Relaxed crystal structures

La2CdSe4 (Fd-3m), relaxed in r2SCAN+rVV10:
{"group": "Fd-3m", "origin": 2, "cell": {"a": 12.148}, "sites": [["Cd", "8a", 0.125, 0.125, 0.125], ["La", "16d", 0.5, 0.5, 0.5], ["Se", "32e", 0.253, 0.253, 0.253]]}
